Relaxed structures from a DFT study of interstitial H in amorphous In-Ga-Zn oxide (In:Ga:Zn = 1:1:2)

They can include metastable forms and reference structures, such as a clean host or a free molecule. Learned potentials proposed many of the starting structures, and made any amorphous part.

A periodic cell (Ga18HIn18O90Zn36, charge +1), relaxed in HSE06:
163
Lattice="12.9094 0 0 0 12.9094 0 0 0 12.9094" pbc="T T T"
Ga 9.501 0.142 0.048
Ga 7.608 2.757 0.136
O 7.489 8.913 0.079
O 6.417 1.408 0.246
O 6.077 6.073 0.163
Ga 9.27 8.406 0.213
O 4.297 3.644 0.257
O 2.796 10.462 0.333
Zn 3.924 11.968 0.445
O 0.414 4.832 0.505
O 2.652 7.245 0.506
In 11.162 5.577 0.583
Ga 3.571 8.852 0.606
O 9.342 6.652 0.7
O 0.782 0.221 0.811
O 5.846 11.725 0.764
Ga 12.059 8.927 0.973
Zn 7.712 5.803 1.071
O 3.589 0.857 1.176
Zn 6.383 9.94 1.288
Zn 12.335 11.876 1.27
In 0.949 6.711 1.545
O 10.309 9.177 1.52
O 10.982 3.721 1.606
O 9.083 12.209 1.587
O 7.709 3.853 1.655
Zn 5.294 1.485 1.891
O 4.836 8.908 1.909
Ga 1.945 0.871 2.026
In 3.246 4.062 1.984
O 0.527 8.67 2.124
Zn 7.234 12.314 2.107
O 1.658 2.676 2.273
In 0.007 3.942 2.47
O 12.037 6.139 2.544
Zn 9.459 3.839 2.675
O 1.838 5.341 2.889
O 7.176 6.347 2.927
O 7.38 10.432 2.931
Zn 6.208 4.404 2.995
In 9.51 10.483 2.954
O 11.867 11.004 2.982
O 6.63 0.868 3.133
O 4.668 2.943 3.059
O 4.549 5.565 3.073
In 5.419 7.398 3.107
O 2.07 12.793 3.559
Zn 8.735 7.074 3.703
O 12.036 1.103 3.808
Zn 0.103 9.42 3.816
O 9.557 5.372 4.138
O 9.185 2.594 4.246
O 9.423 8.702 4.307
Ga 11.506 12.295 4.261
Ga 7.541 1.732 4.408
Zn 3.046 5.572 4.374
O 12.379 4.148 4.526
O 9.75 11.922 4.458
In 11.633 6.145 4.592
Zn 6.391 10.2 4.583
Zn 2.952 11.419 4.632
Zn 0.919 0.784 4.719
O 6.619 3.42 4.75
Ga 4.685 2.93 4.934
O 5.648 8.409 4.862
O 1.589 9.995 4.885
O 4.897 11.434 4.888
In 11.216 2.561 4.989
Zn 8.357 4.247 5.221
O 12.729 7.899 5.216
O 3.308 4.008 5.432
O 7.304 0.553 5.791
O 12.452 12.228 5.841
Ga 5.517 12.899 5.779
O 3.183 6.818 5.858
Zn 1.703 8.229 5.895
O 4.556 1.493 5.97
Zn 8.746 12.178 6.043
Ga 8.98 8.968 6.079
O 7.766 10.396 6.119
O 1.024 1.857 6.197
Zn 1.891 3.459 6.533
Zn 0.838 10.913 6.473
H 3.062 6.187 6.6
O 11.001 6.263 6.619
In 4.854 8.074 6.701
O 2.561 11.956 6.683
O 8.217 7.441 6.804
O 10.831 2.143 6.915
O 8.816 4.268 7.059
O 3.079 9.263 7.062
O 10.454 9.293 7.151
Zn 11.543 0.345 7.28
Ga 9.326 6.044 7.271
Zn 1.811 0.672 7.494
In 11.989 7.928 7.466
Ga 3.891 10.957 7.559
O 5.38 12.226 7.556
O 9.748 12.552 7.651
O 1.05 7.328 7.788
O 5.78 6.621 7.891
Zn 6.881 10.854 7.852
O 5.402 9.66 7.981
Ga 9.848 3.128 8.078
O 3.221 5.096 8.241
O 0.299 10.148 8.191
O 1.227 3.618 8.399
Zn 10.206 10.667 8.398
Zn 5.153 1.008 8.54
O 0.07 0.604 8.558
Zn 1.335 5.618 8.741
Zn 7.429 7.283 8.74
In 1.919 8.979 8.868
O 3.111 0.958 8.956
Ga 4.499 6.081 9.023
O 5.21 2.881 9.055
O 9.018 6.135 9.093
O 8.319 10.829 9.088
Zn 12.827 2.465 9.179
O 11.083 3.978 9.169
In 3.194 3.224 9.356
O 3.632 7.739 9.439
O 3.308 10.851 9.405
Zn 12.856 11.736 9.39
In 8.794 0.009 9.534
O 9.098 2.203 9.548
O 11.705 7.098 9.504
O 6.773 0.714 9.832
Ga 10.611 5.702 9.893
O 10.991 11.586 9.88
Zn 6.892 2.667 9.991
In 4.926 9.4 10.059
Ga 2.901 12.524 10.233
O 6.835 8.253 10.269
O 1.253 5.8 10.722
O 4.431 5.488 10.783
O 1.424 8.713 10.901
O 6.061 10.858 10.911
O 1.203 12.135 10.907
Zn 12.841 7.401 11.019
In 7.943 10.018 10.989
O 12.448 2.373 11.141
O 2.364 2.844 11.2
In 10.453 2.934 11.157
In 2.886 6.995 11.347
O 4.081 0.138 11.549
O 6.942 3.744 11.604
O 10.527 4.957 11.58
O 9.795 9.314 11.606
Zn 11.001 10.863 11.64
O 8.487 12.264 11.58
In 6.273 12.73 11.742
Zn 0.973 4.047 11.758
O 4.46 8.45 11.914
Zn 0.059 0.685 11.988
Zn 6.27 7.638 12.049
Zn 1.343 10.405 11.979
Ga 5.402 4.676 12.12
Zn 3.569 1.924 12.373
O 9.237 1.989 12.59
O 11.245 12.672 12.608
O 12.497 10.346 12.824
O 12.194 7.38 12.855

A periodic cell (Ga18HIn18O90Zn36, charge -1), relaxed in r2SCAN:
163
Lattice="12.9094 0 0 0 12.9094 0 0 0 12.9094" pbc="T T T"
Ga 9.502 0.105 0.022
O 7.434 8.809 0.035
Ga 7.583 2.739 0.135
O 6.031 5.875 0.055
Ga 9.236 8.396 0.245
O 6.391 1.37 0.283
O 2.76 10.42 0.347
O 4.196 3.646 0.355
Zn 3.921 11.901 0.447
O 2.635 7.224 0.529
O 0.383 4.78 0.57
In 11.107 5.589 0.6
Ga 3.579 8.822 0.629
O 0.798 0.256 0.73
O 9.281 6.649 0.782
O 5.848 11.617 0.754
Ga 12.07 8.929 0.925
Zn 7.593 5.833 1.071
Zn 12.316 11.924 1.137
O 3.627 0.798 1.175
Zn 6.39 9.817 1.317
O 10.326 9.212 1.499
O 10.914 3.727 1.62
In 0.942 6.691 1.585
O 9.063 12.226 1.585
O 7.66 3.831 1.68
Zn 5.284 1.48 1.935
Ga 1.97 0.826 1.965
O 4.805 8.876 1.973
In 3.179 4.027 2.066
O 0.516 8.679 2.112
Zn 7.201 12.289 2.062
In 12.838 3.928 2.522
O 11.981 6.192 2.527
O 1.588 2.577 2.563
Zn 9.395 3.925 2.688
Zn 6.145 4.421 2.929
O 7.021 6.397 2.906
O 7.435 10.427 2.899
In 9.579 10.56 2.95
O 11.922 11.117 2.923
O 1.74 5.29 2.979
O 4.492 5.469 3.024
O 4.582 2.838 3.14
O 6.61 0.807 3.175
In 5.162 7.389 3.345
O 2.05 0.003 3.593
Zn 8.532 7.168 3.687
Zn 0.086 9.541 3.749
O 12.162 1.235 3.919
O 9.46 5.464 4.113
O 9.186 2.628 4.254
O 9.475 8.684 4.284
Ga 11.67 12.391 4.273
Ga 7.568 1.733 4.384
O 9.859 12.051 4.412
Zn 1.2 1.478 4.48
O 12.259 4.222 4.54
Zn 2.995 5.581 4.453
In 11.556 6.256 4.552
Zn 6.461 10.219 4.553
Zn 2.952 11.568 4.613
O 6.632 3.423 4.712
O 1.589 10.156 4.767
O 4.918 11.431 4.827
O 6.048 8.383 4.926
Ga 4.738 2.953 4.988
O 3.464 7.342 4.981
In 11.156 2.613 5.07
Zn 8.302 4.325 5.19
O 12.802 7.986 5.18
Zn 1.872 8.331 5.513
O 3.528 4.167 5.581
Ga 5.588 12.877 5.721
O 7.366 0.557 5.786
O 12.371 12.131 5.936
O 4.653 1.494 6.046
Zn 8.829 12.178 5.993
Ga 8.988 8.938 6.054
O 7.84 10.427 6.088
O 1.386 2.092 6.205
Zn 0.866 10.924 6.436
O 11.034 6.317 6.591
In 4.83 8.005 6.557
O 2.601 11.958 6.679
O 8.213 7.405 6.778
Zn 2.253 3.629 6.891
O 10.951 2.145 7.028
O 8.873 4.263 7.005
O 3.061 9.224 6.96
O 10.463 9.254 7.127
Zn 11.524 0.265 7.327
Ga 9.377 6.05 7.266
Zn 1.858 0.701 7.415
In 12.107 7.969 7.403
Ga 3.935 10.897 7.486
O 5.43 12.176 7.496
O 9.72 12.536 7.659
O 5.699 6.517 7.784
O 1.108 7.154 7.779
Zn 6.903 10.791 7.814
O 5.416 9.583 7.898
Ga 9.801 3.096 8.094
O 0.316 10.048 8.119
Zn 5.238 1.073 8.328
H 5.966 2.651 8.363
O 3.264 4.72 8.421
Zn 10.21 10.627 8.366
O 0.145 0.587 8.506
O 1.115 3.573 8.611
Zn 7.349 7.227 8.643
Zn 1.241 5.541 8.816
In 1.937 8.867 8.774
O 3.246 0.982 8.929
Ga 4.437 5.985 8.962
Zn 12.584 2.437 9.086
O 11.016 4.018 9.146
O 9.006 6.16 9.074
O 8.328 10.763 9.071
O 3.344 10.792 9.325
Zn 0.008 11.693 9.345
O 3.608 7.669 9.361
O 9.202 2.075 9.536
O 11.755 7.067 9.49
In 8.709 12.892 9.517
In 2.911 3.026 9.725
O 6.686 0.652 9.842
O 11.074 11.488 9.816
Ga 10.594 5.723 9.896
Zn 6.511 2.61 10.012
In 4.925 9.321 10.004
O 6.804 8.159 10.216
Ga 3.009 12.457 10.166
O 4.685 2.921 10.791
O 1.274 5.682 10.805
O 4.549 5.686 10.78
O 6.057 10.796 10.845
O 1.288 12.11 10.824
O 1.446 8.663 10.855
Zn 12.862 7.365 11.019
In 7.922 9.925 10.971
O 12.326 2.402 11.088
In 10.334 2.928 11.176
In 2.905 6.961 11.36
O 1.977 2.387 11.523
O 7.077 3.698 11.546
O 10.503 4.973 11.586
O 9.793 9.28 11.62
Zn 11.001 10.854 11.603
O 8.463 12.213 11.567
O 4.088 12.901 11.569
In 6.259 12.658 11.749
Zn 0.48 0.903 11.845
Zn 0.768 3.932 11.804
O 4.451 8.441 11.912
Zn 1.376 10.376 11.911
Ga 5.314 4.439 11.961
Zn 6.203 7.443 11.962
Zn 3.755 1.903 12.34
O 11.225 12.629 12.549
O 9.218 1.951 12.651
O 12.196 7.354 12.841
O 12.534 10.325 12.758

A periodic cell (Ga18HIn18O90Zn36, charge -1), relaxed in HSE06:
163
Lattice="12.9094 0 0 0 12.9094 0 0 0 12.9094" pbc="T T T"
Ga 9.49 0.107 0.024
O 6.046 5.883 0.039
O 7.433 8.813 0.037
Ga 7.58 2.742 0.127
Ga 9.23 8.399 0.242
O 6.386 1.378 0.261
O 2.77 10.423 0.348
O 4.19 3.666 0.356
Zn 3.926 11.912 0.443
O 2.613 7.243 0.513
O 0.375 4.794 0.57
In 11.108 5.589 0.597
Ga 3.576 8.823 0.626
O 0.789 0.272 0.743
O 5.851 11.624 0.749
O 9.288 6.648 0.754
Ga 12.058 8.925 0.928
Zn 7.597 5.839 1.07
Zn 12.313 11.928 1.136
O 3.618 0.81 1.17
Zn 6.384 9.822 1.319
O 10.315 9.214 1.5
O 10.925 3.744 1.629
In 0.938 6.69 1.578
O 9.057 12.224 1.584
O 7.663 3.837 1.668
Zn 5.28 1.491 1.922
Ga 1.968 0.841 1.968
O 4.805 8.854 1.964
In 3.188 4.032 2.069
O 0.498 8.662 2.112
Zn 7.198 12.289 2.065
In 12.846 3.947 2.514
O 11.99 6.183 2.534
O 1.584 2.594 2.553
Zn 9.393 3.919 2.682
Zn 6.151 4.432 2.932
O 7.023 6.404 2.907
O 7.431 10.429 2.9
In 9.566 10.559 2.945
O 11.92 11.111 2.928
O 1.753 5.296 2.96
O 4.496 5.484 3.018
O 6.62 0.831 3.146
O 4.589 2.856 3.135
In 5.17 7.391 3.347
O 2.064 0.017 3.589
Zn 8.542 7.15 3.708
Zn 0.093 9.534 3.745
O 12.151 1.215 3.933
O 9.467 5.455 4.124
O 9.179 2.625 4.245
O 9.456 8.693 4.288
Ga 11.662 12.371 4.28
Ga 7.558 1.737 4.375
Zn 3.008 5.587 4.444
O 9.857 12.026 4.412
Zn 1.184 1.471 4.481
O 12.255 4.203 4.527
In 11.574 6.234 4.556
Zn 6.466 10.214 4.56
Zn 2.95 11.569 4.61
O 6.635 3.426 4.709
O 1.588 10.151 4.768
O 4.924 11.441 4.813
O 6.025 8.383 4.93
In 11.143 2.605 5.041
Ga 4.744 2.96 4.983
O 3.466 7.341 4.992
Zn 8.312 4.31 5.207
O 12.804 7.964 5.186
Zn 1.877 8.332 5.513
O 3.536 4.172 5.574
Ga 5.585 12.874 5.721
O 7.363 0.544 5.757
O 12.358 12.118 5.941
O 4.673 1.501 6.031
Zn 8.828 12.175 5.995
Ga 9 8.933 6.061
O 7.847 10.417 6.101
O 1.419 2.082 6.2
Zn 0.865 10.923 6.437
O 11.033 6.312 6.584
In 4.823 8.009 6.56
O 2.604 11.952 6.683
O 8.227 7.399 6.782
Zn 2.266 3.625 6.885
O 10.918 2.134 6.985
O 8.877 4.261 7.019
O 3.063 9.219 6.971
O 10.467 9.235 7.145
Zn 11.514 0.27 7.324
Ga 9.384 6.045 7.272
Zn 1.856 0.695 7.422
In 12.104 7.95 7.403
Ga 3.929 10.894 7.497
O 5.426 12.172 7.488
O 9.71 12.53 7.672
O 5.682 6.532 7.792
O 1.094 7.152 7.796
Zn 6.898 10.78 7.814
O 5.404 9.584 7.903
Ga 9.817 3.088 8.091
O 0.337 10.042 8.117
Zn 5.237 1.065 8.328
H 5.956 2.658 8.354
O 3.268 4.721 8.429
Zn 10.196 10.62 8.379
O 0.136 0.585 8.503
O 1.134 3.564 8.615
Zn 7.349 7.209 8.649
Zn 1.25 5.534 8.829
In 1.933 8.856 8.771
O 3.245 0.984 8.938
Ga 4.427 5.994 8.97
Zn 12.609 2.431 9.113
O 11.026 4.008 9.14
O 9.011 6.148 9.076
O 8.317 10.774 9.084
O 3.356 10.798 9.333
Zn 0.022 11.687 9.344
O 3.604 7.678 9.368
O 9.238 2.061 9.534
O 11.745 7.053 9.495
In 8.695 12.898 9.516
In 2.919 3.027 9.722
O 6.687 0.659 9.845
O 11.099 11.455 9.814
Ga 10.594 5.705 9.899
Zn 6.496 2.616 10.021
In 4.926 9.325 10.005
O 6.802 8.17 10.21
Ga 3.019 12.459 10.172
O 4.676 2.942 10.79
O 1.282 5.692 10.81
O 4.535 5.697 10.785
O 1.442 8.665 10.846
O 1.302 12.113 10.826
O 6.058 10.791 10.856
Zn 12.858 7.368 11.019
In 7.914 9.924 10.968
O 12.327 2.401 11.102
In 10.342 2.914 11.178
In 2.901 6.974 11.357
O 1.982 2.403 11.513
O 7.067 3.703 11.548
O 10.514 4.95 11.585
O 9.772 9.292 11.624
Zn 10.998 10.855 11.607
O 8.458 12.23 11.56
O 4.1 12.908 11.566
In 6.262 12.657 11.745
Zn 0.775 3.945 11.809
Zn 0.505 0.912 11.854
O 4.442 8.449 11.906
Zn 1.375 10.372 11.92
Ga 5.31 4.454 11.963
Zn 6.195 7.462 11.963
Zn 3.76 1.918 12.337
O 9.217 1.955 12.648
O 11.205 12.617 12.561
O 12.181 7.354 12.842
O 12.532 10.32 12.767

A periodic cell (Ga18HIn18O90Zn36, charge -1), relaxed in r2SCAN:
163
Lattice="12.9094 0 0 0 12.9094 0 0 0 12.9094" pbc="T T T"
Ga 7.352 2.75 0.027
O 6.038 1.481 0.085
O 6.115 6.02 0.055
O 7.465 8.905 0.105
O 4.305 3.736 0.178
Ga 9.261 8.418 0.292
O 2.753 10.415 0.297
Ga 9.311 12.902 0.278
O 8.946 1.854 0.419
O 0.345 4.842 0.52
In 11.098 5.561 0.507
O 2.632 7.23 0.511
Zn 3.918 11.887 0.468
O 9.288 6.626 0.564
Ga 3.566 8.821 0.609
O 0.893 0.287 0.756
O 5.866 11.662 0.793
Ga 12.013 8.999 0.95
Zn 7.671 5.849 1.149
Zn 12.314 12.114 1.212
O 3.623 0.744 1.251
O 11.01 3.47 1.401
Zn 6.375 9.854 1.392
In 0.881 6.746 1.518
O 7.527 3.86 1.563
O 10.293 9.182 1.624
O 8.996 12.085 1.817
In 3.199 4.175 1.885
Zn 5.255 1.463 1.974
O 4.767 8.926 1.971
Ga 1.976 0.955 2.053
Zn 9.294 3.014 2.131
O 0.49 8.738 2.097
O 1.641 2.754 2.194
Zn 7.119 12.207 2.28
O 11.929 6.125 2.437
In 12.869 3.966 2.509
Zn 6.094 4.46 2.861
O 1.729 5.38 2.896
O 4.474 5.569 2.917
O 7.014 6.487 2.905
O 4.569 2.953 3.003
O 11.892 11.256 2.965
O 6.709 0.952 3.061
O 7.332 10.386 3.054
In 9.534 10.514 3.125
In 5.167 7.463 3.359
O 1.988 0.192 3.705
Zn 0.139 9.734 3.679
Zn 8.396 7.353 3.833
O 11.979 1.41 3.915
O 9.076 2.698 4.015
O 9.474 5.807 4.151
Ga 11.537 12.546 4.281
Ga 7.472 1.85 4.43
Zn 2.958 5.68 4.358
O 9.429 8.812 4.435
O 12.209 4.292 4.487
In 11.5 6.332 4.468
O 9.822 12.023 4.581
O 6.566 3.529 4.683
Zn 2.962 11.789 4.706
Zn 0.857 1.232 4.836
O 1.592 10.345 4.766
Zn 6.428 10.273 4.76
Ga 4.63 3.034 4.87
Zn 8.284 4.535 4.867
O 3.502 7.422 4.937
O 12.882 8.104 5.042
O 6.113 8.375 4.981
In 10.936 2.854 5.095
O 4.888 11.475 5.084
O 3.387 4.211 5.434
Zn 1.976 8.526 5.38
O 7.307 0.643 5.799
O 4.507 1.548 5.849
Ga 5.531 0.089 5.932
O 12.515 12.488 5.86
Ga 8.963 9.059 6.211
O 7.807 10.538 6.246
Zn 8.796 12.334 6.154
O 1.265 2.187 6.359
Zn 0.835 11.097 6.45
O 9.082 4.399 6.615
O 11.155 6.463 6.559
In 4.848 8.039 6.594
O 10.286 1.979 6.772
O 2.582 12.057 6.753
Zn 2.181 3.748 6.877
O 8.327 7.499 6.964
O 3.043 9.245 6.967
In 12.21 8.176 7.109
O 10.536 9.395 7.132
Ga 9.518 6.078 7.246
Zn 11.449 0.5 7.285
Ga 3.914 10.939 7.49
Zn 1.788 0.806 7.563
O 5.399 12.296 7.689
O 5.716 6.569 7.829
O 9.784 12.506 7.787
Ga 9.152 3.042 7.941
O 0.945 7.256 7.942
O 5.407 9.673 7.885
Zn 6.898 10.907 8
O 0.308 10.208 8.114
O 3.205 4.766 8.221
Zn 10.27 10.659 8.461
O 12.9 0.691 8.56
Zn 7.435 7.101 8.732
Zn 5.203 0.965 8.823
O 1.045 3.631 8.794
In 1.892 8.921 8.808
Ga 4.369 5.955 8.871
O 3.086 0.911 9.036
O 10.726 3.531 9.018
Zn 0.698 5.559 8.951
O 9.051 5.923 9.055
O 8.391 10.765 9.173
Zn 12.459 2.517 9.27
O 3.311 10.739 9.345
O 5.132 2.774 9.386
O 3.601 7.667 9.361
Zn 12.845 11.829 9.385
Zn 7.131 2.782 9.584
In 3.065 3.124 9.599
O 11.846 6.3 9.693
In 8.958 12.851 9.735
O 6.958 0.726 9.922
H 10.075 2.339 9.982
Ga 10.471 5.124 9.993
In 4.94 9.289 9.969
O 11.021 11.573 9.975
O 6.849 8.159 10.234
Ga 2.969 12.382 10.203
O 9.837 1.629 10.627
O 4.405 5.449 10.672
O 6.056 10.801 10.791
O 1.363 5.698 10.883
O 1.331 8.668 10.87
O 1.256 12.105 10.879
Zn 12.822 7.239 11.043
In 7.934 9.927 11.026
O 12.654 2.442 11.317
In 2.925 6.962 11.332
O 6.97 3.703 11.427
O 2.358 2.492 11.489
O 4.107 12.883 11.555
O 10.447 4.489 11.731
O 9.828 9.338 11.702
Zn 10.96 10.956 11.732
In 6.274 12.644 11.73
Zn 0.986 3.981 11.814
O 8.434 12.095 11.772
Zn 0.938 0.994 11.866
O 4.462 8.428 11.895
Zn 1.284 10.352 11.949
Ga 5.451 4.657 11.954
Zn 6.283 7.604 12.031
In 10.864 2.426 12.346
Zn 3.961 1.861 12.442
O 11.089 0.086 12.817
O 12.144 7.433 12.851
O 12.448 10.489 12.87

A periodic cell (Ga18HIn18O90Zn36, charge -1), relaxed in HSE06:
163
Lattice="12.9094 0 0 0 12.9094 0 0 0 12.9094" pbc="T T T"
Ga 7.347 2.749 0.031
O 6.134 6.024 0.04
O 6.042 1.477 0.083
O 7.465 8.905 0.1
O 4.297 3.748 0.181
Ga 9.256 8.423 0.285
O 2.759 10.414 0.307
Ga 9.306 12.908 0.276
O 8.95 1.86 0.408
O 0.334 4.854 0.514
In 11.096 5.564 0.516
O 2.61 7.248 0.492
Zn 3.921 11.896 0.469
O 9.299 6.638 0.589
Ga 3.565 8.819 0.607
O 0.884 0.302 0.77
O 5.865 11.664 0.792
Ga 12.003 8.997 0.951
Zn 7.672 5.853 1.147
O 3.617 0.755 1.25
Zn 12.313 12.107 1.205
O 11.016 3.47 1.397
Zn 6.37 9.855 1.389
In 0.879 6.743 1.509
O 7.53 3.862 1.558
O 10.283 9.198 1.613
O 8.995 12.097 1.818
In 3.212 4.171 1.894
Zn 5.249 1.474 1.974
O 4.773 8.898 1.961
Ga 1.974 0.965 2.057
Zn 9.295 3.019 2.122
O 0.475 8.718 2.093
O 1.643 2.765 2.187
Zn 7.117 12.214 2.274
O 11.941 6.113 2.445
In 12.879 3.978 2.489
Zn 6.102 4.472 2.87
O 1.742 5.383 2.873
O 4.478 5.58 2.91
O 7.016 6.485 2.914
O 6.712 0.964 3.05
O 4.573 2.964 3.011
O 7.332 10.392 3.044
O 11.903 11.243 2.964
In 9.52 10.518 3.114
In 5.174 7.462 3.365
O 2.004 0.2 3.702
Zn 0.15 9.72 3.673
Zn 8.426 7.335 3.822
O 11.983 1.374 3.913
O 9.079 2.694 4.013
O 9.493 5.796 4.159
Zn 2.967 5.684 4.345
Ga 11.549 12.514 4.284
Ga 7.467 1.855 4.421
O 9.411 8.826 4.426
O 12.204 4.261 4.465
In 11.512 6.296 4.475
O 9.836 11.997 4.582
O 6.575 3.534 4.677
Zn 2.97 11.778 4.696
Zn 0.86 1.218 4.84
O 1.597 10.335 4.762
Zn 6.432 10.273 4.752
Ga 4.641 3.048 4.877
Zn 8.304 4.523 4.893
O 3.504 7.42 4.943
O 12.885 8.084 5.047
O 6.081 8.387 4.984
O 4.908 11.508 5.029
In 10.947 2.811 5.056
O 3.398 4.223 5.43
Zn 1.981 8.522 5.385
O 7.311 0.639 5.777
Ga 5.533 0.091 5.92
O 4.547 1.571 5.86
O 12.517 12.478 5.863
Zn 8.795 12.328 6.143
Ga 8.971 9.059 6.204
O 7.811 10.531 6.248
O 1.301 2.176 6.353
Zn 0.85 11.093 6.45
O 9.051 4.417 6.649
O 11.15 6.463 6.553
In 4.837 8.045 6.596
O 2.595 12.049 6.747
O 10.323 2.011 6.769
Zn 2.195 3.749 6.871
O 8.336 7.505 6.966
O 3.042 9.241 6.979
In 12.204 8.171 7.091
O 10.537 9.386 7.139
Zn 11.444 0.498 7.286
Ga 9.52 6.087 7.259
Ga 3.904 10.938 7.514
Zn 1.784 0.796 7.569
O 5.393 12.289 7.669
O 5.693 6.585 7.831
O 9.77 12.52 7.789
Ga 9.165 3.043 7.944
O 5.393 9.673 7.892
O 0.918 7.264 7.952
Zn 6.891 10.898 7.989
O 0.322 10.207 8.111
O 3.225 4.743 8.236
Zn 10.247 10.663 8.46
O 12.896 0.689 8.56
Zn 7.426 7.101 8.728
Zn 5.202 0.958 8.818
O 1.053 3.631 8.796
In 1.882 8.913 8.807
Ga 4.36 5.958 8.88
O 3.085 0.898 9.04
O 10.722 3.53 9.042
Zn 0.681 5.557 8.967
O 9.058 5.941 9.065
O 8.376 10.781 9.181
Zn 12.465 2.52 9.279
O 5.117 2.762 9.398
O 3.59 7.674 9.364
O 3.314 10.74 9.357
Zn 12.845 11.827 9.39
Zn 7.117 2.776 9.594
In 3.061 3.103 9.591
O 11.843 6.283 9.722
In 8.945 12.855 9.736
O 6.949 0.709 9.925
H 10.07 2.328 9.983
Ga 10.46 5.122 10.008
In 4.937 9.289 9.97
O 11.024 11.56 9.968
O 6.844 8.172 10.226
Ga 2.97 12.381 10.213
O 9.851 1.613 10.623
O 4.423 5.488 10.684
O 6.049 10.79 10.81
O 1.374 5.707 10.887
O 1.329 8.672 10.862
O 1.261 12.108 10.885
In 7.925 9.93 11.022
Zn 12.824 7.242 11.053
O 12.646 2.448 11.334
In 2.923 6.973 11.327
O 6.954 3.698 11.438
O 2.36 2.497 11.479
O 4.111 12.881 11.555
O 10.431 4.498 11.748
O 9.809 9.347 11.699
Zn 10.951 10.965 11.734
In 6.271 12.638 11.73
Zn 0.988 3.988 11.811
O 8.425 12.104 11.773
Zn 0.932 0.999 11.877
O 4.453 8.432 11.89
Ga 5.446 4.666 11.96
Zn 6.273 7.616 12.026
Zn 1.288 10.349 11.958
In 10.853 2.443 12.337
Zn 3.963 1.866 12.44
O 11.078 0.065 12.813
O 12.129 7.431 12.857
O 12.445 10.477 12.868
